Relaxed structures from a DFT study of interstitial H at the Si core of the basal 30° Shockley partial in SiC (P63mc)

They can include metastable forms and reference structures, such as a clean host or a free molecule. Learned potentials proposed many of the starting structures, and made any amorphous part.

The defect in the perfect supercell (C448HSi448, charge +3), relaxed in r2SCAN:
897
Lattice="18.6574 -20.1532 -1.5388 18.6574 20.1532 1.5388 0 0 12.3107" pbc="T T T"
Si 17.758 -17.655 0.019
C 17.78 -15.767 -0.019
Si 15.992 -15.121 -0.008
Si 21.335 -15.098 0.007
C 15.998 -13.234 -0.004
C 21.328 -13.219 0.001
Si 14.216 -12.598 -0.002
Si 19.549 -12.592 -0.002
Si 24.88 -12.594 -0.001
C 14.218 -10.705 -0.001
C 19.548 -10.701 -0.002
C 24.878 -10.701 0
Si 10.663 -10.078 0.001
Si 15.994 -10.077 0
Si 21.326 -10.075 0
Si 26.656 -10.077 0.001
C 10.663 -8.19 0
C 15.993 -8.19 -0.001
C 21.324 -8.188 -0.001
C 26.654 -8.189 0
Si 7.11 -7.559 0.001
Si 12.44 -7.558 0.001
Si 17.77 -7.557 0
Si 23.101 -7.557 0.001
Si 28.431 -7.558 0.002
C 7.109 -5.664 0
C 12.44 -5.664 0
C 17.77 -5.664 -0.001
C 23.1 -5.663 0
C 28.43 -5.664 0.001
Si 5.334 -5.042 0
Si 10.663 -5.04 -0.001
Si 15.993 -5.039 -0.002
Si 21.323 -5.039 -0.001
Si 26.653 -5.039 0
Si 31.982 -5.043 0.001
C 5.333 -3.152 0.002
C 10.663 -3.152 0
C 15.993 -3.152 0
C 21.323 -3.151 0
C 26.653 -3.151 0.001
C 31.983 -3.152 0.002
Si 3.559 -2.526 0.003
Si 8.887 -2.52 0
Si 14.216 -2.52 -0.001
Si 19.546 -2.519 -0.001
Si 24.876 -2.519 0
Si 30.204 -2.521 0.001
C 3.557 -0.627 0.005
C 8.887 -0.626 0.001
C 14.217 -0.626 0
C 19.547 -0.626 0
C 24.876 -0.626 0.001
C 30.206 -0.626 0.001
C 35.511 -0.643 0.007
Si 5.34 -0.001 0.003
Si 10.665 -0.001 0.001
Si 15.994 -0.001 0.001
Si 21.324 -0.001 0.002
Si 26.653 -0.001 0.002
Si 31.979 -0.003 0.002
C 18.665 -18.277 1.529
Si 20.444 -17.63 1.544
C 15.108 -15.744 1.532
C 20.44 -15.74 1.536
Si 18.664 -15.12 1.533
C 13.329 -13.23 1.537
C 18.658 -13.234 1.532
C 23.991 -13.226 1.538
Si 16.882 -12.597 1.536
Si 22.216 -12.59 1.539
C 11.552 -10.703 1.539
C 16.882 -10.704 1.537
C 22.214 -10.699 1.539
Si 13.329 -10.078 1.539
Si 18.659 -10.076 1.538
Si 23.991 -10.075 1.539
C 7.997 -8.19 1.539
C 13.328 -8.191 1.538
C 18.658 -8.19 1.538
C 23.989 -8.188 1.538
C 29.319 -8.19 1.539
Si 9.775 -7.558 1.54
Si 15.105 -7.558 1.539
Si 20.436 -7.557 1.539
Si 25.767 -7.557 1.54
C 9.774 -5.664 1.539
C 15.105 -5.664 1.538
C 20.435 -5.664 1.538
C 25.765 -5.664 1.539
C 31.095 -5.665 1.54
Si 7.998 -5.04 1.538
Si 13.328 -5.04 1.537
Si 18.657 -5.039 1.537
Si 23.988 -5.039 1.538
Si 29.317 -5.04 1.539
C 7.998 -3.151 1.54
C 13.328 -3.152 1.539
C 18.658 -3.151 1.539
C 23.988 -3.151 1.54
C 29.318 -3.152 1.54
Si 6.223 -2.521 1.54
Si 11.551 -2.52 1.538
Si 16.881 -2.519 1.538
Si 22.211 -2.519 1.538
Si 27.54 -2.52 1.539
Si 32.865 -2.526 1.542
C 6.222 -0.625 1.541
C 11.552 -0.626 1.539
C 16.882 -0.626 1.539
C 22.212 -0.626 1.539
C 27.541 -0.626 1.54
C 32.867 -0.63 1.542
Si 2.68 0 1.542
Si 8.001 -0.001 1.541
Si 13.329 -0.001 1.54
Si 18.659 -0.001 1.54
Si 23.988 -0.001 1.54
Si 29.317 -0.002 1.541
C 2.673 1.891 1.543
C 7.999 1.887 1.539
C 13.329 1.887 1.539
C 18.658 1.887 1.539
C 23.988 1.887 1.539
C 29.319 1.886 1.539
C 34.655 1.876 1.528
Si 4.459 2.523 1.544
Si 9.777 2.519 1.54
Si 15.106 2.519 1.54
Si 20.436 2.519 1.54
Si 25.765 2.519 1.54
Si 31.093 2.519 1.539
C 4.447 4.416 1.539
C 9.776 4.413 1.538
C 15.106 4.412 1.539
C 20.435 4.413 1.539
C 25.765 4.412 1.539
C 31.096 4.412 1.537
Si 8 5.038 1.538
Si 13.328 5.037 1.538
Si 18.658 5.037 1.538
Si 23.988 5.037 1.538
Si 29.317 5.037 1.537
C 7.999 6.926 1.538
C 13.329 6.925 1.539
C 18.659 6.925 1.54
C 23.989 6.925 1.539
C 29.32 6.925 1.538
Si 11.551 7.557 1.538
Si 16.881 7.556 1.539
Si 22.212 7.557 1.538
Si 27.542 7.557 1.538
C 11.551 9.45 1.539
C 16.882 9.45 1.54
C 22.212 9.451 1.54
C 27.543 9.451 1.539
Si 13.328 10.074 1.541
Si 18.659 10.073 1.541
Si 23.99 10.075 1.541
C 13.327 11.963 1.54
C 18.658 11.963 1.541
C 23.99 11.963 1.54
Si 15.103 12.591 1.541
Si 20.436 12.591 1.541
C 15.103 14.487 1.541
C 20.435 14.488 1.541
Si 18.657 15.102 1.542
C 18.656 17.002 1.545
Si 16.863 17.601 1.542
C 0.899 -0.643 1.568
Si 34.634 -0.012 1.554
Si 18.629 19.947 1.593
Si 17.768 -17.635 3.076
C 17.772 -15.744 3.07
Si 15.993 -15.116 3.073
Si 21.328 -15.113 3.078
C 15.994 -13.23 3.075
C 21.325 -13.227 3.076
Si 14.216 -12.596 3.075
Si 19.548 -12.597 3.073
Si 24.88 -12.594 3.077
C 14.217 -10.703 3.077
C 19.547 -10.703 3.075
C 24.879 -10.701 3.077
Si 10.663 -10.078 3.078
Si 15.993 -10.078 3.077
Si 21.325 -10.076 3.077
Si 26.656 -10.077 3.079
C 10.663 -8.19 3.077
C 15.993 -8.19 3.076
C 21.323 -8.189 3.077
C 26.654 -8.189 3.078
Si 7.11 -7.559 3.079
Si 12.44 -7.558 3.078
Si 17.77 -7.557 3.077
Si 23.101 -7.557 3.078
Si 28.431 -7.558 3.079
C 7.109 -5.664 3.078
C 12.44 -5.664 3.077
C 17.77 -5.664 3.077
C 23.1 -5.663 3.078
C 28.43 -5.664 3.079
Si 5.333 -5.041 3.079
Si 10.663 -5.04 3.077
Si 15.993 -5.039 3.076
Si 21.323 -5.039 3.076
Si 26.653 -5.039 3.078
Si 31.981 -5.043 3.08
C 5.333 -3.151 3.08
C 10.663 -3.152 3.078
C 15.993 -3.152 3.078
C 21.323 -3.151 3.078
C 26.653 -3.151 3.079
C 31.982 -3.154 3.081
Si 3.559 -2.522 3.082
Si 8.887 -2.52 3.078
Si 14.216 -2.52 3.077
Si 19.546 -2.519 3.077
Si 24.876 -2.519 3.078
Si 30.204 -2.521 3.079
C 3.555 -0.624 3.08
C 8.887 -0.626 3.079
C 14.217 -0.626 3.078
C 19.547 -0.626 3.078
C 24.876 -0.626 3.079
C 30.206 -0.627 3.079
C 35.537 -0.632 3.082
Si 5.337 -0.001 3.081
Si 10.665 -0.001 3.079
Si 15.994 -0.001 3.079
Si 21.324 -0.001 3.079
Si 26.653 -0.001 3.079
Si 31.979 -0.004 3.082
C 5.335 1.887 3.08
C 10.664 1.887 3.078
C 15.993 1.887 3.078
C 21.323 1.887 3.078
C 26.653 1.887 3.078
C 31.987 1.885 3.075
Si 7.115 2.52 3.079
Si 12.441 2.519 3.079
Si 17.771 2.519 3.079
Si 23.101 2.519 3.079
Si 28.43 2.519 3.078
Si 33.76 2.517 3.078
C 7.111 4.413 3.077
C 12.441 4.412 3.077
C 17.77 4.413 3.078
C 23.1 4.413 3.078
C 28.431 4.412 3.077
Si 5.337 5.041 3.079
Si 10.664 5.037 3.077
Si 15.993 5.037 3.077
Si 21.323 5.037 3.077
Si 26.653 5.037 3.077
Si 31.984 5.037 3.074
C 10.664 6.925 3.078
C 15.994 6.925 3.078
C 21.324 6.925 3.078
C 26.654 6.925 3.078
Si 8.887 7.558 3.077
Si 14.216 7.556 3.077
Si 19.547 7.556 3.078
Si 24.877 7.557 3.077
Si 30.208 7.557 3.076
C 8.886 9.451 3.078
C 14.216 9.45 3.079
C 19.547 9.45 3.079
C 24.878 9.451 3.079
Si 10.663 10.075 3.079
Si 15.993 10.074 3.08
Si 21.325 10.074 3.08
Si 26.655 10.075 3.079
C 15.992 11.962 3.079
C 21.324 11.963 3.079
Si 12.438 12.594 3.08
Si 17.77 12.59 3.081
Si 23.102 12.593 3.08
C 17.768 14.487 3.081
C 23.102 14.488 3.079
Si 15.988 15.104 3.082
Si 21.327 15.105 3.08
C 15.987 16.994 3.085
C 21.328 16.996 3.082
Si 19.555 17.601 3.096
C 18.66 -18.268 4.612
Si 20.437 -17.632 4.617
C 15.105 -15.741 4.612
C 20.436 -15.739 4.615
Si 18.66 -15.114 4.61
C 13.328 -13.228 4.615
C 18.659 -13.228 4.612
C 23.991 -13.227 4.615
Si 16.881 -12.595 4.613
Si 22.215 -12.593 4.614
C 11.551 -10.703 4.616
C 16.882 -10.702 4.615
C 22.213 -10.701 4.615
Si 13.328 -10.077 4.616
Si 18.659 -10.076 4.615
Si 23.991 -10.076 4.617
C 7.997 -8.19 4.617
C 13.328 -8.19 4.616
C 18.658 -8.189 4.615
C 23.989 -8.189 4.616
C 29.319 -8.19 4.617
Si 9.775 -7.558 4.617
Si 15.105 -7.558 4.616
Si 20.436 -7.557 4.616
Si 25.766 -7.557 4.617
C 9.774 -5.664 4.616
C 15.105 -5.664 4.615
C 20.435 -5.663 4.616
C 25.765 -5.664 4.617
C 31.095 -5.665 4.619
Si 7.998 -5.04 4.616
Si 13.328 -5.04 4.615
Si 18.657 -5.039 4.615
Si 23.988 -5.039 4.615
Si 29.317 -5.04 4.617
C 7.998 -3.151 4.617
C 13.328 -3.152 4.617
C 18.658 -3.151 4.616
C 23.988 -3.151 4.617
C 29.318 -3.152 4.618
Si 6.222 -2.52 4.618
Si 11.551 -2.52 4.616
Si 16.881 -2.519 4.615
Si 22.211 -2.519 4.616
Si 27.54 -2.52 4.617
Si 32.87 -2.523 4.619
C 0.891 -0.629 4.626
C 6.22 -0.626 4.619
C 11.552 -0.626 4.617
C 16.882 -0.626 4.617
C 22.212 -0.626 4.617
C 27.541 -0.626 4.618
C 32.872 -0.627 4.618
Si 2.669 -0.002 4.622
Si 8 -0.001 4.618
Si 13.329 -0.001 4.618
Si 18.659 -0.001 4.618
Si 23.988 -0.001 4.618
Si 29.317 -0.002 4.619
Si 34.645 -0.005 4.622
C 2.668 1.887 4.618
C 7.999 1.887 4.617
C 13.329 1.887 4.616
C 18.658 1.887 4.617
C 23.988 1.887 4.617
C 29.32 1.886 4.616
C 34.652 1.884 4.613
Si 4.448 2.521 4.619
Si 9.777 2.519 4.617
Si 15.106 2.519 4.617
Si 20.436 2.519 4.618
Si 25.765 2.519 4.617
Si 31.095 2.519 4.616
C 4.445 4.414 4.616
C 9.776 4.413 4.616
C 15.105 4.412 4.616
C 20.435 4.413 4.617
C 25.765 4.412 4.616
C 31.097 4.412 4.614
Si 8 5.038 4.616
Si 13.329 5.037 4.615
Si 18.658 5.037 4.616
Si 23.988 5.037 4.616
Si 29.318 5.037 4.615
C 7.999 6.926 4.616
C 13.329 6.925 4.617
C 18.659 6.925 4.617
C 23.989 6.925 4.617
C 29.32 6.925 4.616
Si 11.551 7.557 4.616
Si 16.881 7.556 4.616
Si 22.212 7.557 4.616
Si 27.542 7.557 4.616
C 11.551 9.45 4.617
C 16.882 9.45 4.618
C 22.212 9.451 4.618
C 27.543 9.451 4.617
Si 13.328 10.074 4.619
Si 18.659 10.074 4.619
Si 23.99 10.075 4.619
C 13.327 11.962 4.618
C 18.658 11.963 4.619
C 23.99 11.963 4.618
Si 15.103 12.591 4.62
Si 20.436 12.592 4.619
C 15.102 14.486 4.62
C 20.435 14.487 4.619
Si 18.657 15.104 4.622
C 18.656 16.995 4.626
Si 16.878 17.624 4.622
Si 18.653 20.142 4.639
Si 17.767 -17.631 6.144
C 17.77 -15.739 6.149
Si 15.991 -15.112 6.149
Si 19.549 -12.59 6.149
Si 21.327 -15.111 6.151
C 15.993 -13.227 6.152
C 21.325 -13.225 6.153
Si 14.214 -12.595 6.153
Si 24.88 -12.594 6.153
C 14.216 -10.702 6.155
C 19.548 -10.699 6.152
C 24.878 -10.701 6.155
Si 10.663 -10.077 6.156
Si 15.993 -10.076 6.154
Si 21.325 -10.074 6.154
Si 26.656 -10.077 6.156
C 10.662 -8.19 6.155
C 15.993 -8.189 6.154
C 21.324 -8.188 6.154
C 26.654 -8.189 6.155
Si 7.11 -7.558 6.157
Si 12.44 -7.558 6.155
Si 17.77 -7.557 6.155
Si 23.101 -7.556 6.156
Si 28.431 -7.558 6.157
C 7.109 -5.664 6.156
C 12.44 -5.664 6.155
C 17.77 -5.664 6.154
C 23.1 -5.663 6.155
C 28.43 -5.664 6.157
Si 5.333 -5.04 6.156
Si 10.663 -5.04 6.154
Si 15.993 -5.039 6.154
Si 21.323 -5.038 6.154
Si 26.653 -5.039 6.155
Si 31.982 -5.042 6.157
C 5.332 -3.151 6.157
C 10.663 -3.152 6.156
C 15.993 -3.152 6.155
C 21.323 -3.151 6.155
C 26.653 -3.151 6.156
C 31.983 -3.153 6.158
Si 3.557 -2.521 6.158
Si 8.887 -2.52 6.155
Si 14.216 -2.52 6.154
Si 19.546 -2.519 6.154
Si 24.876 -2.519 6.155
Si 30.205 -2.521 6.156
C 3.554 -0.625 6.16
C 8.886 -0.626 6.156
C 14.217 -0.626 6.155
C 19.547 -0.626 6.156
C 24.876 -0.626 6.156
C 30.206 -0.626 6.157
C 35.538 -0.627 6.158
Si 5.334 -0.001 6.158
Si 10.665 -0.001 6.157
Si 15.994 -0.001 6.157
Si 21.324 -0.001 6.157
Si 26.653 -0.001 6.157
Si 31.981 -0.002 6.157
C 5.332 1.887 6.157
C 10.664 1.887 6.155
C 15.994 1.887 6.155
C 21.323 1.887 6.156
C 26.654 1.887 6.155
C 31.985 1.886 6.154
Si 7.112 2.52 6.156
Si 12.441 2.519 6.156
Si 17.771 2.519 6.157
Si 23.101 2.519 6.157
Si 28.43 2.519 6.155
Si 33.759 2.519 6.152
C 7.11 4.413 6.155
C 12.441 4.412 6.155
C 17.77 4.412 6.155
C 23.1 4.413 6.155
C 28.431 4.412 6.154
Si 5.335 5.039 6.154
Si 10.664 5.037 6.154
Si 15.993 5.037 6.154
Si 21.323 5.037 6.154
Si 26.653 5.037 6.154
Si 31.983 5.038 6.152
C 10.664 6.925 6.155
C 15.994 6.925 6.156
C 21.324 6.925 6.156
C 26.654 6.925 6.155
Si 8.887 7.558 6.154
Si 14.216 7.556 6.155
Si 19.547 7.556 6.155
Si 24.877 7.557 6.155
Si 30.207 7.557 6.154
C 8.886 9.451 6.155
C 14.216 9.45 6.156
C 19.547 9.45 6.157
C 24.878 9.451 6.156
Si 10.663 10.075 6.157
Si 15.994 10.074 6.158
Si 21.325 10.074 6.158
Si 26.655 10.075 6.157
C 15.992 11.962 6.157
C 21.324 11.963 6.157
Si 12.438 12.594 6.158
Si 17.769 12.591 6.159
Si 23.102 12.594 6.157
C 17.768 14.486 6.16
C 23.101 14.489 6.157
Si 15.99 15.109 6.158
Si 21.325 15.111 6.157
C 15.991 16.999 6.159
C 21.325 17.001 6.159
Si 19.549 17.627 6.163
C 18.653 -18.26 7.697
Si 20.438 -17.623 7.691
C 15.102 -15.738 7.69
C 20.435 -15.733 7.694
Si 18.661 -15.099 7.679
C 13.327 -13.227 7.693
C 18.659 -13.219 7.688
C 23.991 -13.226 7.693
Si 16.88 -12.59 7.689
Si 22.216 -12.59 7.689
C 11.551 -10.702 7.694
C 16.882 -10.7 7.692
C 22.213 -10.699 7.692
Si 13.327 -10.076 7.694
Si 18.659 -10.075 7.693
Si 23.991 -10.075 7.694
C 7.997 -8.19 7.694
C 13.328 -8.189 7.693
C 18.659 -8.188 7.693
C 23.989 -8.188 7.694
C 29.319 -8.19 7.695
Si 9.775 -7.558 7.695
Si 15.105 -7.557 7.694
Si 20.436 -7.556 7.694
Si 25.767 -7.557 7.695
C 9.774 -5.664 7.694
C 15.105 -5.664 7.693
C 20.435 -5.663 7.694
C 25.765 -5.663 7.695
C 31.095 -5.665 7.696
Si 7.998 -5.04 7.694
Si 13.328 -5.039 7.693
Si 18.658 -5.039 7.692
Si 23.988 -5.039 7.693
Si 29.317 -5.04 7.695
C 7.998 -3.151 7.695
C 13.328 -3.152 7.694
C 18.658 -3.151 7.694
C 23.988 -3.151 7.695
C 29.318 -3.152 7.696
Si 6.222 -2.52 7.695
Si 11.551 -2.52 7.693
Si 16.881 -2.519 7.693
Si 22.211 -2.519 7.694
Si 27.54 -2.52 7.694
Si 32.87 -2.522 7.695
C 0.888 -0.625 7.703
C 6.22 -0.625 7.696
C 11.552 -0.626 7.694
C 16.882 -0.626 7.694
C 22.211 -0.625 7.695
C 27.541 -0.626 7.695
C 32.871 -0.626 7.695
Si 2.667 0.001 7.698
Si 8 -0.001 7.696
Si 13.329 -0.001 7.695
Si 18.659 -0.001 7.695
Si 23.988 -0.001 7.696
Si 29.317 -0.002 7.696
Si 34.644 -0.002 7.693
C 2.665 1.889 7.697
C 7.998 1.887 7.694
C 13.329 1.887 7.694
C 18.658 1.887 7.694
C 23.988 1.887 7.694
C 29.318 1.886 7.694
C 34.649 1.887 7.692
Si 4.446 2.521 7.694
Si 9.777 2.519 7.695
Si 15.106 2.519 7.695
Si 20.436 2.519 7.695
Si 25.765 2.519 7.695
Si 31.092 2.519 7.692
C 4.444 4.414 7.693
C 9.775 4.413 7.694
C 15.105 4.412 7.694
C 20.435 4.412 7.694
C 25.765 4.413 7.694
C 31.095 4.412 7.691
Si 8 5.038 7.692
Si 13.329 5.037 7.693
Si 18.658 5.037 7.693
Si 23.988 5.037 7.693
Si 29.317 5.038 7.692
C 7.999 6.926 7.694
C 13.329 6.925 7.695
C 18.659 6.925 7.695
C 23.989 6.925 7.695
C 29.319 6.925 7.694
Si 11.552 7.557 7.693
Si 16.881 7.556 7.694
Si 22.212 7.557 7.694
Si 27.542 7.557 7.693
C 11.551 9.451 7.695
C 16.882 9.45 7.696
C 22.212 9.451 7.695
C 27.543 9.451 7.695
Si 13.328 10.074 7.696
Si 18.659 10.074 7.697
Si 23.99 10.075 7.696
C 13.327 11.963 7.695
C 18.659 11.962 7.696
C 23.989 11.964 7.695
Si 15.104 12.593 7.697
Si 20.436 12.593 7.696
C 15.103 14.488 7.697
C 20.435 14.489 7.696
Si 18.658 15.11 7.697
C 18.657 17 7.699
Si 16.88 17.63 7.697
Si 18.656 20.15 7.7
Si 17.721 -17.569 9.178
C 17.763 -15.71 9.22
Si 15.979 -15.098 9.226
Si 21.335 -15.099 9.223
C 15.99 -13.219 9.23
C 21.327 -13.219 9.229
Si 14.211 -12.591 9.23
Si 19.549 -12.59 9.228
Si 24.88 -12.594 9.231
C 14.215 -10.7 9.232
C 19.547 -10.699 9.231
C 24.878 -10.701 9.232
Si 10.663 -10.077 9.234
Si 15.993 -10.076 9.232
Si 21.326 -10.074 9.232
Si 26.656 -10.077 9.234
C 10.663 -8.19 9.233
C 15.993 -8.189 9.232
C 21.324 -8.188 9.232
C 26.654 -8.189 9.233
Si 7.11 -7.558 9.234
Si 12.44 -7.558 9.233
Si 17.77 -7.557 9.233
Si 23.101 -7.556 9.233
Si 28.431 -7.558 9.235
C 7.109 -5.664 9.233
C 12.44 -5.664 9.233
C 17.77 -5.664 9.232
C 23.1 -5.663 9.233
C 28.43 -5.664 9.234
Si 5.333 -5.041 9.233
Si 10.663 -5.04 9.232
Si 15.992 -5.039 9.231
Si 21.323 -5.038 9.232
Si 26.653 -5.039 9.233
Si 31.982 -5.042 9.234
C 5.332 -3.151 9.235
C 10.663 -3.152 9.233
C 15.993 -3.152 9.233
C 21.323 -3.151 9.233
C 26.653 -3.151 9.234
C 31.983 -3.152 9.235
Si 3.557 -2.522 9.234
Si 8.887 -2.52 9.233
Si 14.216 -2.52 9.232
Si 19.546 -2.519 9.232
Si 24.876 -2.519 9.233
Si 30.204 -2.521 9.234
C 3.552 -0.624 9.238
C 8.886 -0.626 9.234
C 14.217 -0.626 9.233
C 19.547 -0.626 9.233
C 24.876 -0.626 9.234
C 30.206 -0.626 9.234
C 35.535 -0.628 9.235
Si 5.336 -0.001 9.235
Si 10.665 -0.001 9.234
Si 15.994 -0.001 9.234
Si 21.324 -0.001 9.235
Si 26.653 -0.001 9.235
Si 31.98 -0.002 9.233
Si 37.303 -0.005 9.228
C 5.333 1.887 9.232
C 10.664 1.887 9.233
C 15.994 1.887 9.233
C 21.323 1.887 9.233
C 26.653 1.887 9.233
C 31.981 1.886 9.231
Si 7.113 2.52 9.233
Si 12.441 2.519 9.234
Si 17.771 2.519 9.234
Si 23.101 2.519 9.234
Si 28.429 2.519 9.233
Si 33.749 2.523 9.223
C 7.111 4.413 9.232
C 12.441 4.412 9.233
C 17.77 4.412 9.233
C 23.1 4.413 9.233
C 28.43 4.412 9.232
Si 5.337 5.04 9.229
Si 10.664 5.037 9.232
Si 15.993 5.037 9.232
Si 21.323 5.037 9.232
Si 26.652 5.037 9.232
Si 31.979 5.04 9.229
C 10.664 6.925 9.233
C 15.994 6.925 9.234
C 21.324 6.925 9.234
C 26.654 6.925 9.233
Si 8.887 7.558 9.232
Si 14.216 7.556 9.232
Si 19.547 7.556 9.233
Si 24.877 7.557 9.232
Si 30.206 7.558 9.231
C 8.886 9.451 9.233
C 14.216 9.45 9.234
C 19.547 9.45 9.235
C 24.878 9.451 9.234
Si 10.663 10.075 9.234
Si 15.994 10.074 9.235
Si 21.325 10.075 9.235
Si 26.655 10.075 9.234
C 15.993 11.962 9.234
C 21.324 11.963 9.234
Si 12.438 12.594 9.235
Si 17.77 12.592 9.235
Si 23.102 12.594 9.235
C 17.769 14.488 9.235
C 23.101 14.49 9.234
Si 15.991 15.11 9.234
Si 21.324 15.111 9.234
C 15.991 17 9.236
C 21.323 17.002 9.236
Si 19.548 17.63 9.235
H 19.116 -18.923 9.979
C 18.687 -18.215 10.722
Si 20.507 -17.569 10.788
C 15.103 -15.74 10.766
C 20.448 -15.709 10.771
Si 18.662 -15.104 10.764
C 13.327 -13.228 10.77
C 18.659 -13.225 10.769
C 23.991 -13.226 10.771
Si 16.88 -12.592 10.769
Si 22.216 -12.59 10.77
C 11.551 -10.702 10.772
C 16.882 -10.701 10.771
C 22.213 -10.699 10.771
Si 13.328 -10.077 10.773
Si 18.659 -10.075 10.771
Si 23.991 -10.075 10.772
C 7.997 -8.19 10.772
C 13.328 -8.19 10.772
C 18.659 -8.189 10.771
C 23.989 -8.188 10.771
C 29.319 -8.19 10.772
Si 9.775 -7.558 10.773
Si 15.105 -7.558 10.772
Si 20.436 -7.556 10.772
Si 25.767 -7.557 10.773
C 9.774 -5.664 10.772
C 15.105 -5.664 10.771
C 20.435 -5.663 10.771
C 25.765 -5.664 10.772
C 31.095 -5.665 10.773
Si 7.998 -5.04 10.771
Si 13.328 -5.04 10.77
Si 18.658 -5.039 10.77
Si 23.988 -5.039 10.771
Si 29.317 -5.04 10.772
C 7.998 -3.151 10.773
C 13.328 -3.152 10.772
C 18.658 -3.151 10.772
C 23.988 -3.151 10.773
C 29.318 -3.152 10.773
Si 6.222 -2.521 10.773
Si 11.551 -2.52 10.771
Si 16.881 -2.519 10.771
Si 22.211 -2.519 10.771
Si 27.54 -2.52 10.772
Si 32.867 -2.523 10.772
C 0.884 -0.634 10.785
C 6.221 -0.625 10.774
C 11.552 -0.626 10.772
C 16.882 -0.626 10.772
C 22.212 -0.626 10.773
C 27.541 -0.626 10.773
C 32.873 -0.625 10.774
Si 2.68 -0.004 10.78
Si 8.001 -0.001 10.773
Si 13.329 -0.001 10.773
Si 18.659 -0.001 10.773
Si 23.988 -0.001 10.774
Si 29.317 -0.002 10.773
Si 34.642 -0.001 10.763
C 2.666 1.893 10.778
C 7.999 1.887 10.771
C 13.329 1.887 10.772
C 18.658 1.887 10.772
C 23.988 1.887 10.772
C 29.318 1.886 10.772
C 34.644 1.89 10.768
Si 4.455 2.522 10.77
Si 9.777 2.519 10.772
Si 15.106 2.519 10.773
Si 20.436 2.519 10.773
Si 25.765 2.519 10.773
Si 31.092 2.519 10.771
C 4.446 4.415 10.77
C 9.776 4.413 10.771
C 15.106 4.412 10.772
C 20.435 4.413 10.772
C 25.765 4.413 10.772
C 31.095 4.413 10.77
Si 8 5.038 10.77
Si 13.328 5.037 10.771
Si 18.658 5.037 10.771
Si 23.988 5.037 10.771
Si 29.316 5.038 10.77
C 7.999 6.926 10.771
C 13.329 6.925 10.772
C 18.659 6.925 10.773
C 23.989 6.925 10.772
C 29.319 6.925 10.771
Si 11.551 7.557 10.771
Si 16.881 7.556 10.772
Si 22.212 7.557 10.771
Si 27.542 7.557 10.771
C 11.551 9.451 10.772
C 16.882 9.45 10.773
C 22.212 9.451 10.773
C 27.543 9.451 10.772
Si 13.328 10.074 10.774
Si 18.659 10.074 10.774
Si 23.99 10.075 10.774
C 13.327 11.963 10.773
C 18.658 11.963 10.773
C 23.989 11.964 10.773
Si 15.104 12.592 10.774
Si 20.436 12.592 10.774
C 15.102 14.487 10.773
C 20.435 14.489 10.774
Si 18.657 15.106 10.772
C 18.656 16.999 10.774
Si 16.877 17.627 10.772
C 5.334 1.888 12.311
C 10.664 1.887 12.31
C 15.993 1.887 12.311
C 21.323 1.887 12.311
C 26.653 1.887 12.311
C 31.984 1.886 12.31
Si 7.115 2.52 12.311
Si 12.441 2.519 12.311
Si 17.771 2.519 12.312
Si 23.101 2.519 12.312
Si 28.429 2.519 12.311
Si 33.752 2.522 12.306
C 7.111 4.413 12.31
C 12.44 4.412 12.31
C 17.77 4.413 12.311
C 23.1 4.413 12.311
C 28.43 4.412 12.31
Si 5.337 5.041 12.309
Si 10.664 5.037 12.309
Si 15.993 5.037 12.31
Si 21.323 5.037 12.31
Si 26.652 5.037 12.31
Si 31.979 5.039 12.308
C 10.664 6.925 12.311
C 15.994 6.925 12.311
C 21.324 6.925 12.311
C 26.654 6.925 12.311
Si 8.887 7.558 12.309
Si 14.216 7.556 12.31
Si 19.547 7.556 12.31
Si 24.877 7.557 12.31
Si 30.206 7.557 12.31
C 8.886 9.451 12.311
C 14.216 9.45 12.312
C 19.547 9.451 12.312
C 24.878 9.451 12.312
Si 10.663 10.075 12.312
Si 15.993 10.074 12.313
Si 21.325 10.074 12.313
Si 26.655 10.075 12.312
C 15.992 11.963 12.312
C 21.324 11.963 12.312
Si 12.438 12.594 12.313
Si 17.77 12.591 12.313
Si 23.102 12.593 12.312
C 17.769 14.488 12.313
C 23.101 14.489 12.312
Si 15.989 15.105 12.31
Si 21.326 15.107 12.311
C 15.988 16.996 12.31
C 21.326 17 12.314
Si 19.551 17.608 12.306
